Relaxed structures: P63/mmc MoS2(0001) on Cmc21 SrBi2Ta2O9(110)

8 cells of MoS2(0001) on 1 of SrBi2Ta2O9(110), with [1-100] along [001]; the film is strained by +0.4% and −0.1% in the plane and +0.5% along its normal. The learned potential PET-MAD placed the film on the substrate, for up to three pairs of terminations. DFT then relaxed up to 6 Å on each side of the interface, with the rest of the substrate held and the rest of the film rigid, and the same atoms of each slab alone.

The interface (16 Bi, 32 Mo, 72 O, 64 S, 8 Sr and 16 Ta atoms), relaxed in r2SCAN+rVV10:
208
Lattice="5.518 0 0 0 12.6828 0 0 0 60.48" pbc="T T F"
O 1.288 2.88 7.349
O 3.264 0.934 8.248
O 1.29 6.803 8.184
Bi 5.273 12.46 8.201
O 3.148 4.703 8.421
Ta 2.679 2.717 8.496
Sr 0.076 4.666 8.614
O 1.182 10.9 8.963
O 4.048 10.924 8.968
Ta 2.616 6.498 9.372
O 4.353 2.807 9.884
O 1.596 2.759 10.009
Bi 5.343 9.416 10.021
O 2.967 8.201 10.064
O 0.129 0.379 10.196
Bi 2.545 11.751 10.354
O 1.507 5.699 10.63
O 4.311 5.867 10.605
Ta 0.049 2.052 11.151
O 1.322 10.308 11.574
O 4.072 10.301 11.632
Sr 2.893 3.949 11.73
O 0.139 3.878 11.964
Ta 0.047 5.983 12.048
O 0.293 7.828 12.092
O 1.54 1.565 12.449
O 4.296 1.582 12.528
Bi 2.533 8.765 12.483
O 1.605 5.697 13.312
Bi 5.305 11.14 13.403
O 4.364 5.646 13.542
O 2.911 12.071 13.8
Ta 2.833 1.266 13.87
O 2.891 3.369 14.097
Sr 0.034 3.321 14.31
O 1.296 9.641 14.258
O 4.055 9.617 14.365
Ta 2.833 5.368 14.787
O 1.41 1.364 15.213
O 4.169 1.327 15.377
O 2.911 7.098 15.523
Bi 5.305 8.108 15.56
Bi 2.546 10.609 15.777
O 0.152 11.62 15.815
O 1.41 4.707 15.96
O 4.169 4.671 16.125
Ta 0.073 0.667 16.55
Sr 2.792 2.714 17.027
O 1.296 9.101 16.973
O 4.055 9.077 17.079
O 0.132 2.666 17.241
Ta 0.073 4.769 17.467
O 0.152 6.647 17.538
O 1.605 0.389 17.795
Bi 2.546 7.578 17.934
O 4.364 0.338 18.026
O 1.605 4.49 18.712
Bi 5.305 9.933 18.803
O 4.364 4.439 18.942
O 2.911 10.864 19.199
Ta 2.833 0.059 19.27
O 2.891 2.162 19.496
Sr 0.034 2.114 19.71
O 1.296 8.434 19.658
O 4.055 8.41 19.765
Ta 2.833 4.161 20.187
O 1.41 0.157 20.613
O 4.169 0.12 20.777
O 2.911 5.891 20.923
Bi 5.305 6.901 20.96
Bi 2.546 9.402 21.177
O 0.152 10.413 21.214
O 1.41 3.501 21.36
O 4.169 3.464 21.525
Ta 0.073 12.143 21.95
Sr 2.792 1.507 22.427
O 1.296 7.894 22.372
O 4.055 7.87 22.479
O 0.132 1.459 22.641
Ta 0.073 3.562 22.867
O 0.152 5.44 22.938
O 1.605 11.865 23.195
Bi 2.546 6.371 23.334
O 4.364 11.813 23.425
O 1.528 3.245 24.21
Bi 5.3 8.737 24.233
O 4.277 3.258 24.26
O 3.053 9.685 24.64
Ta 2.807 11.529 24.687
O 2.887 0.942 24.785
Sr 0.148 0.873 25.006
O 1.321 7.221 25.112
O 4.092 7.2 25.162
Ta 2.819 2.791 25.584
O 1.54 11.621 26.148
O 4.252 11.813 26.123
Bi 5.351 5.772 26.376
O 2.891 4.472 26.506
O 4.4 2.105 26.675
Bi 2.636 8.09 26.711
O 0.135 9.303 26.68
O 1.601 2.04 26.855
Ta 5.367 11.005 27.367
O 1.322 6.599 27.766
O 3.984 6.614 27.771
Sr 2.816 0.166 28.108
Ta 5.438 2.137 28.231
O 0.368 0.164 28.331
O 0.518 3.907 28.477
Bi 2.545 5.054 28.528
O 4.06 10.735 28.591
O 3.921 2.071 29.237
S 3.178 0.293 31.482
S 0.456 1.906 31.472
S 3.187 3.499 31.521
S 0.438 5.082 31.503
S 3.188 6.656 31.51
S 0.428 8.233 31.489
S 3.179 9.807 31.488
S 0.434 11.389 31.47
Mo 5.034 0.305 33.01
Mo 2.278 1.894 33.04
Mo 5.035 3.484 33.041
Mo 5.021 9.82 33.036
Mo 2.265 11.396 33.04
Mo 2.268 5.07 33.073
Mo 5.03 6.657 33.058
Mo 2.26 8.241 33.057
S 3.202 0.302 34.581
S 0.433 1.884 34.58
S 3.199 3.471 34.608
S 0.424 5.063 34.613
S 3.19 6.66 34.616
S 0.423 8.247 34.606
S 3.188 9.826 34.602
S 0.423 11.412 34.583
S 5.023 0.31 37.704
S 2.264 1.895 37.704
S 5.023 3.481 37.704
S 2.264 5.066 37.704
S 5.023 6.651 37.704
S 2.264 8.237 37.704
S 5.023 9.822 37.704
S 2.264 11.407 37.704
Mo 3.184 0.31 39.259
Mo 0.425 1.895 39.259
Mo 3.184 3.481 39.259
Mo 0.425 5.066 39.259
Mo 3.184 6.651 39.259
Mo 0.425 8.237 39.259
Mo 3.184 9.822 39.259
Mo 0.425 11.408 39.259
S 5.022 0.31 40.815
S 2.263 1.895 40.815
S 5.022 3.481 40.815
S 2.263 5.066 40.815
S 5.022 6.651 40.815
S 2.263 8.237 40.815
S 5.022 9.822 40.815
S 2.263 11.408 40.815
S 3.163 0.321 43.946
S 0.404 1.906 43.946
S 3.163 3.491 43.946
S 0.404 5.077 43.946
S 3.163 6.662 43.946
S 0.404 8.247 43.946
S 3.163 9.833 43.946
S 0.404 11.418 43.946
Mo 5.002 0.319 45.501
Mo 2.243 1.905 45.501
Mo 5.002 3.49 45.501
Mo 2.243 5.076 45.501
Mo 5.002 6.661 45.501
Mo 2.243 8.246 45.501
Mo 5.002 9.832 45.501
Mo 2.243 11.417 45.501
S 3.164 0.319 47.056
S 0.405 1.905 47.056
S 3.164 3.49 47.056
S 0.405 5.075 47.056
S 3.164 6.661 47.056
S 0.405 8.246 47.056
S 3.164 9.831 47.056
S 0.405 11.417 47.056
S 5.004 0.32 50.107
S 2.245 1.905 50.107
S 5.004 3.491 50.107
S 2.245 5.076 50.107
S 5.004 6.661 50.107
S 2.245 8.247 50.107
S 5.004 9.832 50.107
S 2.245 11.418 50.107
Mo 3.165 0.319 51.662
Mo 0.406 1.904 51.662
Mo 3.165 3.489 51.662
Mo 0.406 5.075 51.662
Mo 3.165 6.66 51.662
Mo 0.406 8.245 51.662
Mo 3.165 9.831 51.662
Mo 0.406 11.416 51.662
S 5.004 0.32 53.217
S 2.245 1.905 53.217
S 5.004 3.49 53.217
S 2.245 5.076 53.217
S 5.004 6.661 53.217
S 2.245 8.246 53.217
S 5.004 9.832 53.217
S 2.245 11.417 53.217

The strained slab of P63/mmc MoS2(0001) alone (32 Mo and 64 S atoms), relaxed in r2SCAN+rVV10:
96
Lattice="5.518 0 0 0 12.6828 0 0 0 35.84" pbc="T T F"
S 3.174 0.32 7.086
S 0.416 1.905 7.086
S 3.175 3.491 7.086
S 0.416 5.076 7.086
S 3.175 6.662 7.086
S 0.416 8.247 7.086
S 3.175 9.833 7.086
S 0.416 11.418 7.086
Mo 5.012 0.319 8.64
Mo 2.253 1.905 8.641
Mo 5.013 3.49 8.641
Mo 2.254 5.076 8.641
Mo 5.013 6.661 8.641
Mo 2.254 8.246 8.64
Mo 5.013 9.832 8.64
Mo 2.253 11.417 8.641
S 3.173 0.322 10.195
S 0.415 1.908 10.195
S 3.173 3.493 10.195
S 0.415 5.078 10.195
S 3.174 6.664 10.194
S 0.415 8.249 10.195
S 3.173 9.834 10.195
S 0.414 11.42 10.195
S 5.015 0.32 13.242
S 2.256 1.905 13.242
S 5.015 3.49 13.242
S 2.256 5.076 13.242
S 5.015 6.661 13.242
S 2.256 8.246 13.242
S 5.015 9.832 13.242
S 2.256 11.417 13.242
Mo 3.176 0.32 14.797
Mo 0.417 1.905 14.797
Mo 3.176 3.491 14.797
Mo 0.417 5.076 14.797
Mo 3.176 6.661 14.797
Mo 0.417 8.246 14.797
Mo 3.176 9.832 14.797
Mo 0.417 11.417 14.797
S 5.015 0.32 16.353
S 2.256 1.905 16.353
S 5.015 3.49 16.353
S 2.256 5.076 16.353
S 5.015 6.661 16.353
S 2.256 8.246 16.353
S 5.015 9.832 16.353
S 2.256 11.417 16.353
S 3.155 0.33 19.483
S 0.396 1.916 19.483
S 3.155 3.501 19.483
S 0.396 5.086 19.483
S 3.155 6.672 19.483
S 0.396 8.257 19.483
S 3.155 9.842 19.483
S 0.396 11.428 19.483
Mo 4.995 0.329 21.038
Mo 2.236 1.915 21.038
Mo 4.995 3.5 21.038
Mo 2.236 5.085 21.038
Mo 4.995 6.67 21.038
Mo 2.236 8.256 21.038
Mo 4.995 9.841 21.038
Mo 2.236 11.427 21.038
S 3.156 0.329 22.594
S 0.397 1.914 22.594
S 3.156 3.5 22.594
S 0.397 5.085 22.594
S 3.156 6.67 22.594
S 0.397 8.256 22.594
S 3.156 9.841 22.594
S 0.397 11.426 22.594
S 4.997 0.33 25.645
S 2.238 1.915 25.645
S 4.997 3.5 25.645
S 2.238 5.086 25.645
S 4.997 6.671 25.645
S 2.238 8.257 25.645
S 4.997 9.842 25.645
S 2.238 11.427 25.645
Mo 3.157 0.328 27.2
Mo 0.398 1.914 27.2
Mo 3.157 3.499 27.2
Mo 0.398 5.084 27.2
Mo 3.157 6.67 27.2
Mo 0.398 8.255 27.2
Mo 3.157 9.84 27.2
Mo 0.398 11.426 27.2
S 4.996 0.329 28.754
S 2.237 1.915 28.754
S 4.996 3.5 28.754
S 2.237 5.085 28.754
S 4.996 6.671 28.754
S 2.237 8.256 28.754
S 4.996 9.841 28.754
S 2.237 11.427 28.754

The interface (16 Bi, 32 Mo, 72 O, 64 S, 8 Sr and 16 Ta atoms), relaxed in r2SCAN+rVV10:
208
Lattice="5.518 0 0 0 12.6828 0 0 0 60.48" pbc="T T F"
O 4.384 2.935 7.352
O 4.402 6.857 8.327
Bi 5.144 12.446 8.255
O 2.932 0.794 8.481
O 2.576 4.728 8.506
Ta 3.066 2.692 8.572
Sr 0.105 4.697 8.621
O 3.942 10.881 8.983
O 1.067 10.964 8.996
Ta 3.025 6.511 9.461
O 1.325 2.687 9.777
O 4.146 2.891 10.06
O 2.636 8.227 10.115
Bi 5.328 9.42 10.061
O 5.325 0.382 10.256
Bi 2.518 11.798 10.352
O 1.29 5.866 10.541
O 4.091 5.793 10.818
Ta 0.131 2.049 11.175
O 1.242 10.315 11.605
O 4.011 10.302 11.651
Sr 2.751 3.953 11.756
O 0.146 3.862 11.966
Ta 0.133 6.027 12.08
O 0.121 7.863 12.183
O 1.548 1.545 12.395
Bi 2.526 8.796 12.473
O 4.291 1.6 12.595
O 1.605 5.697 13.333
Bi 5.305 11.14 13.424
O 4.364 5.646 13.563
O 2.911 12.071 13.82
Ta 2.833 1.266 13.891
O 2.891 3.369 14.117
Sr 0.034 3.321 14.331
O 1.296 9.641 14.279
O 4.055 9.617 14.386
Ta 2.833 5.368 14.808
O 1.41 1.364 15.233
O 4.169 1.327 15.398
O 2.911 7.098 15.543
Bi 5.305 8.108 15.581
Bi 2.546 10.609 15.798
O 0.152 11.62 15.835
O 1.41 4.707 15.981
O 4.169 4.671 16.145
Ta 0.073 0.667 16.571
Sr 2.792 2.714 17.048
O 1.296 9.101 16.993
O 4.055 9.077 17.1
O 0.132 2.666 17.262
Ta 0.073 4.769 17.488
O 0.152 6.647 17.559
O 1.605 0.389 17.816
O 4.364 0.338 18.046
Bi 2.546 7.578 17.955
O 1.605 4.49 18.732
Bi 5.305 9.933 18.824
O 4.364 4.439 18.963
O 2.911 10.864 19.22
Ta 2.833 0.059 19.291
O 2.891 2.162 19.517
Sr 0.034 2.114 19.731
O 1.296 8.434 19.679
O 4.055 8.41 19.785
Ta 2.833 4.161 20.208
O 1.41 0.157 20.633
O 4.169 0.12 20.798
O 2.911 5.891 20.943
Bi 5.305 6.901 20.981
Bi 2.546 9.402 21.198
O 0.152 10.413 21.235
O 1.41 3.501 21.38
O 4.169 3.464 21.545
Ta 0.073 12.143 21.971
Sr 2.792 1.507 22.448
O 1.296 7.894 22.393
O 4.055 7.87 22.5
O 0.132 1.459 22.661
Ta 0.073 3.562 22.888
O 0.152 5.44 22.958
O 1.605 11.865 23.216
Bi 2.546 6.371 23.355
O 4.364 11.813 23.446
O 1.569 3.252 24.146
Bi 5.298 8.696 24.28
O 4.332 3.257 24.389
O 2.886 9.645 24.601
Ta 2.884 11.483 24.694
O 2.882 0.964 24.829
Sr 5.495 0.86 25.026
O 1.27 7.222 25.131
O 4.024 7.188 25.177
Ta 2.873 2.796 25.591
O 1.329 11.695 25.966
O 4.06 11.652 26.233
Bi 5.344 5.723 26.437
O 2.591 4.486 26.473
O 1.317 2.017 26.667
Bi 2.628 8.101 26.709
O 5.354 9.284 26.709
O 4.057 2.156 27.007
Ta 0.258 10.993 27.332
O 1.244 6.634 27.799
O 3.894 6.566 27.795
Sr 2.865 0.14 28.122
Ta 0.279 2.172 28.201
O 5.342 0.124 28.279
O 0.127 4.053 28.314
Bi 2.479 5.075 28.503
O 1.64 10.665 28.468
O 1.729 1.975 29.287
S 5.038 1.862 31.445
S 2.314 0.238 31.469
S 2.301 3.454 31.511
S 5.044 5.03 31.482
S 2.296 6.606 31.495
S 5.057 8.184 31.471
S 2.306 9.76 31.471
S 5.053 11.34 31.451
Mo 0.456 0.257 32.99
Mo 3.212 1.844 33.02
Mo 0.452 3.437 33.024
Mo 0.453 6.606 33.04
Mo 3.225 8.193 33.039
Mo 0.465 9.77 33.02
Mo 3.223 11.346 33.027
Mo 3.218 5.022 33.059
S 2.286 0.255 34.564
S 5.055 1.834 34.56
S 2.289 3.42 34.592
S 5.062 5.014 34.598
S 2.294 6.612 34.598
S 5.061 8.198 34.589
S 2.297 9.776 34.587
S 5.066 11.365 34.566
S 0.46 0.262 37.688
S 3.219 1.847 37.688
S 0.46 3.432 37.688
S 3.219 5.018 37.688
S 0.46 6.603 37.688
S 3.219 8.188 37.688
S 0.46 9.774 37.688
S 3.219 11.359 37.688
Mo 2.299 0.262 39.243
Mo 5.058 1.847 39.243
Mo 2.299 3.433 39.243
Mo 5.058 5.018 39.243
Mo 2.299 6.603 39.243
Mo 5.058 8.189 39.243
Mo 2.299 9.774 39.243
Mo 5.058 11.359 39.243
S 0.46 0.262 40.799
S 3.219 1.847 40.799
S 0.46 3.433 40.799
S 3.219 5.018 40.799
S 0.46 6.603 40.799
S 3.219 8.189 40.799
S 0.46 9.774 40.799
S 3.219 11.359 40.799
S 2.32 0.272 43.93
S 5.079 1.858 43.93
S 2.32 3.443 43.93
S 5.079 5.029 43.93
S 2.32 6.614 43.93
S 5.079 8.199 43.93
S 2.32 9.785 43.93
S 5.079 11.37 43.93
Mo 0.48 0.271 45.485
Mo 3.239 1.857 45.485
Mo 0.48 3.442 45.485
Mo 3.239 5.027 45.485
Mo 0.48 6.613 45.485
Mo 3.239 8.198 45.485
Mo 0.48 9.783 45.485
Mo 3.239 11.369 45.485
S 2.319 0.271 47.04
S 5.078 1.856 47.04
S 2.319 3.442 47.04
S 5.078 5.027 47.04
S 2.319 6.612 47.04
S 5.078 8.198 47.04
S 2.319 9.783 47.04
S 5.078 11.368 47.04
S 0.478 0.272 50.091
S 3.237 1.857 50.091
S 0.478 3.443 50.091
S 3.237 5.028 50.091
S 0.478 6.613 50.091
S 3.237 8.199 50.091
S 0.478 9.784 50.091
S 3.237 11.369 50.091
Mo 2.317 0.271 51.646
Mo 5.077 1.856 51.646
Mo 2.317 3.441 51.646
Mo 5.077 5.027 51.646
Mo 2.317 6.612 51.646
Mo 5.077 8.197 51.646
Mo 2.317 9.783 51.646
Mo 5.077 11.368 51.646
S 0.478 0.271 53.201
S 3.237 1.857 53.201
S 0.478 3.442 53.201
S 3.237 5.027 53.201
S 0.478 6.613 53.201
S 3.237 8.198 53.201
S 0.478 9.783 53.201
S 3.237 11.369 53.201

The interface (16 Bi, 32 Mo, 72 O, 64 S, 8 Sr and 16 Ta atoms), relaxed in r2SCAN+rVV10:
208
Lattice="5.518 0 0 0 12.6828 0 0 0 60.48" pbc="T T F"
O 4.888 2.201 7.134
Bi 0.32 9.381 7.468
O 5.447 12.064 7.978
O 3.933 5.927 8.134
O 0.869 7.466 8.272
Ta 0.062 1.148 8.409
Sr 3.056 3.654 8.376
O 0.527 4.237 8.875
O 1.656 10.076 8.867
O 4.484 9.497 9.013
Ta 5.47 5.964 9.114
O 1.774 1.57 9.248
O 4.438 1.563 9.843
Bi 2.668 8.486 9.921
Bi 5.435 10.914 10.44
O 1.587 6.089 10.577
O 4.462 5.836 10.778
Ta 2.801 1.253 10.983
O 2.883 3.492 11.029
O 2.75 12.109 10.951
Sr 0.026 3.424 11.372
O 1.299 9.51 11.423
O 3.99 9.579 11.53
Ta 2.802 5.403 11.838
O 1.363 1.459 12.256
O 4.122 1.345 12.48
O 2.995 7.088 12.742
Bi 5.258 7.982 12.756
Bi 2.546 10.609 12.888
O 0.152 11.62 12.926
O 1.41 4.707 13.071
O 4.169 4.671 13.236
Ta 0.073 0.667 13.661
Sr 2.792 2.714 14.138
O 1.296 9.101 14.084
O 4.055 9.077 14.19
O 0.132 2.666 14.352
Ta 0.073 4.769 14.578
O 0.152 6.647 14.649
O 1.605 0.389 14.906
Bi 2.546 7.578 15.045
O 4.364 0.338 15.137
O 1.605 4.49 15.823
Bi 5.305 9.933 15.914
O 4.364 4.439 16.053
O 2.911 10.864 16.31
Ta 2.833 0.059 16.381
O 2.891 2.162 16.607
Sr 0.034 2.114 16.821
O 1.296 8.434 16.769
O 4.055 8.41 16.876
Ta 2.833 4.161 17.298
O 1.41 0.157 17.723
O 4.169 0.12 17.888
O 2.911 5.891 18.034
Bi 5.305 6.901 18.071
Bi 2.546 9.402 18.288
O 0.152 10.413 18.325
O 1.41 3.501 18.471
O 4.169 3.464 18.636
Ta 0.073 12.143 19.061
Sr 2.792 1.507 19.538
O 1.296 7.894 19.483
O 4.055 7.87 19.59
O 0.132 1.459 19.752
Ta 0.073 3.562 19.978
O 0.152 5.44 20.049
O 1.605 11.865 20.306
Bi 2.546 6.371 20.445
O 4.364 11.813 20.536
O 1.605 3.283 21.223
Bi 5.305 8.726 21.314
O 4.364 3.232 21.453
O 2.911 9.657 21.71
Ta 2.833 11.535 21.781
O 2.891 0.955 22.007
Sr 0.034 0.907 22.221
O 1.296 7.227 22.169
O 4.055 7.203 22.276
Ta 2.833 2.954 22.698
O 1.41 11.633 23.123
O 4.189 11.603 23.301
Bi 5.318 5.738 23.396
O 2.958 4.645 23.456
Bi 2.49 8.332 23.617
O 0.257 9.216 23.631
O 1.366 2.279 23.879
O 4.128 2.145 24.105
Ta 0.05 10.912 24.535
O 1.252 6.711 24.796
O 4.069 6.798 24.912
Sr 2.793 0.198 25
O 0.156 0.118 25.353
Ta 0.048 2.394 25.375
O 5.495 4.208 25.389
O 1.714 10.445 25.607
O 4.355 10.232 25.794
Bi 2.708 5.376 25.865
Bi 5.448 7.793 26.417
O 1.701 2.116 26.511
O 4.539 2.063 27.106
O 1.756 6.792 27.297
Ta 2.734 10.335 27.263
O 4.447 6.188 27.453
O 3.309 12.071 27.498
Ta 2.834 2.484 27.96
Sr 0.281 12.621 27.988
O 3.666 8.819 28.05
O 1.221 10.377 28.285
O 2.704 4.226 28.456
Bi 3.106 6.88 28.85
O 2.11 1.401 29.204
S 4.792 1.126 31.676
S 2.032 2.724 31.719
S 4.777 4.286 31.725
S 4.796 7.435 31.724
S 2.031 9.022 31.682
S 4.793 10.616 31.668
S 2.039 12.209 31.669
S 2.006 5.834 31.759
Mo 2.947 1.111 33.235
Mo 0.194 9.041 33.244
Mo 2.954 10.621 33.227
Mo 0.197 12.206 33.222
Mo 0.197 2.696 33.261
Mo 2.949 4.272 33.3
Mo 0.181 5.859 33.297
Mo 2.944 7.45 33.266
S 4.788 1.093 34.788
S 2.028 2.669 34.826
S 4.793 4.263 34.843
S 2.028 5.873 34.844
S 4.784 7.472 34.821
S 2.029 9.052 34.799
S 4.789 10.633 34.783
S 2.029 12.202 34.781
S 2.954 1.11 37.917
S 0.195 2.695 37.917
S 2.954 4.281 37.917
S 0.195 5.866 37.917
S 2.954 7.451 37.917
S 0.195 9.037 37.917
S 2.954 10.622 37.917
S 0.195 12.207 37.917
Mo 4.793 1.11 39.473
Mo 2.034 2.696 39.473
Mo 4.793 4.281 39.473
Mo 2.034 5.866 39.473
Mo 4.793 7.452 39.473
Mo 2.034 9.037 39.473
Mo 4.793 10.622 39.473
Mo 2.034 12.207 39.473
S 2.955 1.11 41.028
S 0.196 2.695 41.028
S 2.955 4.281 41.028
S 0.196 5.866 41.028
S 2.955 7.452 41.028
S 0.196 9.037 41.028
S 2.955 10.622 41.028
S 0.196 12.207 41.028
S 4.814 1.121 44.159
S 2.055 2.706 44.159
S 4.814 4.291 44.159
S 2.055 5.877 44.159
S 4.814 7.462 44.159
S 2.055 9.047 44.159
S 4.814 10.633 44.159
S 2.055 12.218 44.159
Mo 2.975 1.119 45.714
Mo 0.216 2.705 45.714
Mo 2.975 4.29 45.714
Mo 0.216 5.876 45.714
Mo 2.975 7.461 45.714
Mo 0.216 9.046 45.714
Mo 2.975 10.632 45.714
Mo 0.216 12.217 45.714
S 4.813 1.119 47.27
S 2.054 2.705 47.27
S 4.813 4.29 47.27
S 2.054 5.875 47.27
S 4.813 7.461 47.27
S 2.054 9.046 47.27
S 4.813 10.631 47.27
S 2.054 12.217 47.27
S 2.973 1.12 50.32
S 0.214 2.706 50.32
S 2.973 4.291 50.32
S 0.214 5.876 50.32
S 2.973 7.462 50.32
S 0.214 9.047 50.32
S 2.973 10.632 50.32
S 0.214 12.217 50.32
Mo 4.812 1.119 51.875
Mo 2.053 2.704 51.875
Mo 4.812 4.289 51.875
Mo 2.053 5.875 51.875
Mo 4.812 7.46 51.875
Mo 2.053 9.045 51.875
Mo 4.812 10.631 51.875
Mo 2.053 12.216 51.875
S 2.973 1.119 53.43
S 0.214 2.705 53.43
S 2.973 4.29 53.43
S 0.214 5.876 53.43
S 2.973 7.461 53.43
S 0.214 9.046 53.43
S 2.973 10.632 53.43
S 0.214 12.217 53.43
